Relaxed structures: R-3m As(0001) on Fm-3m TaN(100)

5 cells of As(0001) on 6 of TaN(100), with [10-10] along [011]; the film is strained by −1.1% and −4.8% in the plane and +6.4% along its normal. The learned potential PET-MAD placed the film on the substrate, for up to three pairs of terminations. DFT then relaxed up to 6 Å on each side of the interface, with the rest of the substrate held and the rest of the film rigid, and the same atoms of each slab alone.

The interface (As40N36Ta36), relaxed in r2SCAN+rVV10:
112
Lattice="-6.2063 0 0 -3.1032 -9.3095 0 0 0 40.96" pbc="T T F"
N -6.484 -6.307 6.683
N -3.381 -6.307 6.683
N -6.484 -3.204 6.683
N -3.381 -3.204 6.683
N -3.381 -0.101 6.683
N -0.277 -0.101 6.683
Ta -8.037 -7.862 7.044
Ta -4.934 -7.862 7.044
Ta -4.934 -4.759 7.044
Ta -1.831 -4.759 7.044
Ta -4.934 -1.655 7.044
Ta -1.831 -1.655 7.044
Ta -6.444 -6.285 8.969
Ta -3.341 -6.285 8.969
Ta -6.444 -3.182 8.969
Ta -3.341 -3.182 8.969
Ta -3.341 -0.079 8.969
Ta -0.238 -0.079 8.969
N -7.995 -7.833 9.22
N -4.892 -7.833 9.22
N -4.892 -4.73 9.22
N -1.789 -4.73 9.22
N -4.892 -1.627 9.22
N -1.789 -1.627 9.22
N -6.507 -6.299 11.224
N -3.404 -6.299 11.224
N -6.507 -3.196 11.224
N -3.404 -3.196 11.224
N -3.404 -0.093 11.224
N -0.301 -0.093 11.224
Ta -8.05 -7.848 11.435
Ta -4.947 -7.848 11.435
Ta -4.947 -4.745 11.435
Ta -1.844 -4.745 11.435
Ta -4.947 -1.641 11.435
Ta -1.844 -1.641 11.435
Ta -3.399 -9.297 13.424
Ta -3.14 -6.272 13.42
Ta -6.508 -6.202 13.446
Ta -6.246 -3.177 13.423
Ta -3.427 -3.101 13.434
Ta -3.138 -0.045 13.429
N -1.756 -4.553 13.64
N -1.69 -1.702 13.618
N -4.849 -1.441 13.642
N -7.886 -7.903 13.661
N -4.846 -7.652 13.662
N -4.786 -4.817 13.659
N -6.298 -3.228 15.628
N -0.311 -0.005 15.635
N -3.176 -6.262 15.659
N -6.425 -6.214 15.726
N -3.336 -3.023 15.675
N -3.267 -0.074 15.681
Ta -7.99 -7.901 15.908
Ta -4.847 -7.719 15.907
Ta -4.69 -4.725 15.902
Ta -1.752 -4.579 15.88
Ta -1.683 -1.67 15.85
Ta -4.993 -1.544 15.868
Ta -6.255 -9.282 17.892
Ta -3.436 -6.306 17.938
Ta -6.471 -6.167 17.918
Ta -3.383 -3.269 17.906
Ta -6.486 -3.084 17.884
N -4.756 -1.608 18.014
N -1.768 -1.56 17.992
Ta -6.192 -0.016 17.959
N -4.839 -7.818 18.117
N -7.902 -7.723 18.102
N -4.96 -4.683 18.1
N -1.814 -4.723 18.067
As -6.561 -2.46 20.506
As -3.266 -0.023 20.549
As -3.457 -6.904 20.57
As -6.485 -5.763 20.749
As -3.39 -3.612 20.701
As -5.774 -0.045 20.778
As -5.397 -7.556 21.947
As -2.301 -1.823 21.894
As -2.347 -5.385 22.041
As -5.443 -3.939 22.019
As -7.593 -7.46 24.837
As -4.489 -1.868 24.84
As -4.49 -5.612 24.86
As -1.382 -3.718 24.862
As -1.378 -0.012 24.858
As -3.476 -7.459 26.178
As -6.579 -5.597 26.178
As -3.476 -3.735 26.178
As -6.579 -1.873 26.178
As -3.476 -0.011 26.178
As -5.532 -7.459 28.664
As -2.429 -5.597 28.664
As -5.532 -3.735 28.664
As -2.429 -1.873 28.664
As -5.532 -0.011 28.664
As -7.619 -7.457 29.988
As -4.516 -5.595 29.988
As -1.413 -3.733 29.988
As -4.516 -1.871 29.988
As -1.412 -0.009 29.988
As -3.602 -7.457 32.988
As -6.705 -5.595 32.988
As -3.602 -3.733 32.988
As -6.705 -1.871 32.988
As -3.602 -0.009 32.988
As -5.688 -7.454 34.329
As -2.585 -5.592 34.329
As -5.688 -3.731 34.329
As -2.585 -1.869 34.329
As -5.688 -0.007 34.329

The strained slab of R-3m As(0001) alone (As40), relaxed in r2SCAN+rVV10:
40
Lattice="-6.2063 0 0 -3.1032 -9.3095 0 0 0 26.88" pbc="T T F"
As -3.276 -7.51 6.528
As -6.38 -5.647 6.527
As -3.278 -3.786 6.527
As -6.383 -1.925 6.526
As -3.279 -0.062 6.528
As -5.364 -7.511 7.868
As -2.26 -5.648 7.869
As -5.365 -3.785 7.869
As -2.261 -1.925 7.869
As -5.366 -0.064 7.868
As -7.561 -7.518 10.876
As -4.458 -5.656 10.876
As -1.355 -3.794 10.876
As -4.458 -1.932 10.876
As -1.355 -0.07 10.876
As -3.444 -7.519 12.202
As -6.547 -5.657 12.202
As -3.444 -3.795 12.202
As -6.547 -1.934 12.202
As -3.444 -0.072 12.202
As -5.5 -7.519 14.689
As -2.396 -5.657 14.689
As -5.499 -3.795 14.689
As -2.396 -1.933 14.689
As -5.499 -0.071 14.689
As -7.587 -7.517 16.013
As -4.483 -5.655 16.013
As -1.38 -3.793 16.013
As -4.483 -1.931 16.013
As -1.38 -0.07 16.013
As -3.57 -7.517 19.013
As -6.673 -5.655 19.013
As -3.57 -3.793 19.013
As -6.673 -1.931 19.013
As -3.57 -0.069 19.013
As -5.655 -7.515 20.354
As -2.552 -5.653 20.354
As -5.655 -3.791 20.354
As -2.552 -1.929 20.354
As -5.655 -0.067 20.354
